Relaxed structures: I4/mmm TiH2(101) on Fm-3m MgS(100)

5 cells of TiH2(101) on 3 of MgS(100), with [10-1] along [001]; the film is strained by −1.4% and −2.7% in the plane and +1.9% along its normal. The learned potential PET-MAD placed the film on the substrate, for up to three pairs of terminations. DFT then relaxed up to 6 Å on each side of the interface, with the rest of the substrate held and the rest of the film rigid, and the same atoms of each slab alone.

The interface (40 H, 21 Mg, 21 S and 20 Ti atoms), relaxed in r2SCAN+rVV10:
102
Lattice="3.6629 3.6629 0 -7.3259 3.6629 0 0 0 40.32" pbc="T T F"
S -1.833 1.828 6.624
S -5.496 5.491 6.624
S -1.833 5.491 6.624
Mg -3.666 3.662 6.807
Mg -0.003 3.662 6.807
Mg 3.66 3.662 6.807
Mg -1.832 1.831 9.235
Mg 1.831 1.831 9.235
Mg -1.832 5.494 9.235
S -3.664 3.66 9.315
S -0.001 3.66 9.315
S -3.664 7.323 9.315
Mg 0 0 11.879
S -1.832 1.831 11.879
S 1.832 1.831 11.879
Mg -3.663 3.663 11.879
Mg 0 3.663 11.879
S -1.831 5.494 11.879
S 0 0 14.469
Mg -1.832 1.831 14.469
Mg 1.832 1.831 14.469
S -3.663 3.663 14.469
S 0 3.663 14.469
Mg -1.831 5.494 14.469
Mg 0 0 17.059
S -1.832 1.831 17.059
S 1.831 1.831 17.059
Mg -3.663 3.663 17.059
Mg 0 3.663 17.059
S -1.831 5.494 17.059
S 0.004 0.007 19.637
S -3.647 3.664 19.647
S 0.007 3.678 19.638
Mg -5.483 5.495 19.645
Mg -1.813 1.835 19.679
Mg -1.834 5.514 19.668
S 1.836 1.838 22.226
Mg -7.302 3.664 22.24
Mg -3.683 3.716 22.222
Mg 0.041 3.662 22.177
S -1.799 1.846 22.282
S -1.824 5.519 22.262
H -4.08 6.701 24.292
H -4.707 3.621 24.382
H 0.171 2.355 24.469
H -1.881 4.258 24.624
H -2.802 1.451 24.663
Ti -5.366 5.385 24.956
Ti -2.408 6.07 25.064
Ti -1.001 0.995 25.157
Ti -3.174 3.16 25.408
Ti -0.235 3.895 25.499
H -6.578 4.138 25.769
H -3.704 4.914 25.835
H 1.506 3.351 25.875
H -1.49 2.617 25.983
H -0.799 5.6 25.957
H -5.364 5.359 27.047
H -0.976 0.925 27.104
H -2.469 6.098 27.07
H -3.222 3.144 27.242
H -0.272 3.85 27.305
Ti 1.465 3.342 27.843
Ti -6.599 4.124 27.777
Ti -3.706 4.873 27.817
Ti -1.518 2.579 27.899
Ti -0.825 5.574 27.89
H 0.197 2.11 28.528
H -4.948 3.616 28.52
H -2.04 4.303 28.543
H 0.891 5.024 28.548
H -4.179 6.543 28.508
H -1.545 2.586 29.788
H 1.385 3.318 29.788
H -6.673 4.051 29.788
H -3.743 4.784 29.788
H -0.812 5.516 29.788
Ti 0.136 2.073 30.455
Ti -4.992 3.538 30.455
Ti -2.062 4.271 30.455
Ti 0.869 5.003 30.455
Ti -4.26 6.469 30.455
H -1.113 0.821 31.153
H -3.311 3.019 31.153
H -0.38 3.752 31.153
H -5.508 5.217 31.153
H -2.578 5.949 31.153
H 0.073 2.009 32.367
H -5.055 3.474 32.367
H -2.125 4.207 32.367
H 0.805 4.939 32.367
H -4.323 6.404 32.367
Ti -1.172 0.763 32.999
Ti -3.37 2.961 32.999
Ti -0.44 3.693 32.999
Ti -5.568 5.159 32.999
Ti -2.637 5.891 32.999
H -1.673 2.461 33.806
H 1.257 3.194 33.806
H -6.801 3.926 33.806
H -3.871 4.659 33.806
H -0.941 5.391 33.806

The strained slab of I4/mmm TiH2(101) alone (40 H and 20 Ti atoms), relaxed in r2SCAN+rVV10:
60
Lattice="3.6629 3.6629 0 -7.3259 3.6629 0 0 0 22.4" pbc="T T F"
H -2.622 1.55 6.39
H 0.309 2.283 6.39
H -4.819 3.748 6.39
H -1.889 4.481 6.39
H -4.087 6.678 6.39
Ti -0.923 1.052 7.264
Ti -3.121 3.249 7.264
Ti -0.19 3.982 7.264
Ti -5.319 5.447 7.264
Ti -2.388 6.18 7.264
H -1.437 2.735 7.909
H 1.493 3.468 7.908
H -6.565 4.2 7.908
H -3.635 4.933 7.909
H -0.704 5.665 7.908
H -0.971 0.996 9.154
H -3.169 3.194 9.154
H -0.239 3.926 9.154
H -5.367 5.392 9.154
H -2.437 6.124 9.154
Ti -1.485 2.679 9.879
Ti 1.445 3.411 9.879
Ti -6.613 4.144 9.879
Ti -3.683 4.876 9.879
Ti -0.753 5.609 9.879
H -2.733 1.431 10.561
H 0.198 2.163 10.561
H -4.931 3.628 10.561
H -2 4.361 10.561
H -4.198 6.559 10.561
H -1.545 2.607 11.817
H 1.385 3.34 11.817
H -6.673 4.072 11.817
H -3.743 4.805 11.817
H -0.812 5.538 11.817
Ti 0.136 2.095 12.485
Ti -4.992 3.56 12.485
Ti -2.062 4.292 12.485
Ti 0.869 5.025 12.485
Ti -4.259 6.49 12.485
H -1.113 0.843 13.182
H -3.311 3.04 13.182
H -0.38 3.773 13.182
H -5.508 5.238 13.182
H -2.578 5.971 13.182
H 0.073 2.03 14.396
H -5.055 3.495 14.396
H -2.125 4.228 14.396
H 0.805 4.961 14.396
H -4.323 6.426 14.396
Ti -1.172 0.784 15.028
Ti -3.37 2.982 15.028
Ti -0.439 3.715 15.028
Ti -5.568 5.18 15.028
Ti -2.637 5.912 15.028
H -1.673 2.482 15.835
H 1.257 3.215 15.835
H -6.801 3.948 15.835
H -3.871 4.68 15.835
H -0.94 5.413 15.835
